Relaxed surfaces of WBSe (R-3m)

Miller indices refer to the conventional cell with roughly a = 3.2 Å, c = 29.3 Å. A slab's termination, or an adsorbate's site, needn't be the most stable one. Unless it was free, the lattice is the bulk crystal's, which may come from another functional.

A (0001) slab (4 B, 4 Se and 4 W atoms), relaxed in r2SCAN+rVV10:
12
Lattice="3.2054 0 0 -1.6027 2.776 0 0 0 30.8754" pbc="T T F"
Se 0 0 7.357
W 0 1.851 9.14
B 0 0 10.505
B 1.603 0.925 10.673
W 0 1.851 12.034
Se 1.603 0.925 13.824
Se 0 1.851 17.051
W 1.603 0.925 18.841
B 0 1.851 20.203
B 0 0 20.37
W 1.603 0.925 21.736
Se 0 0 23.519
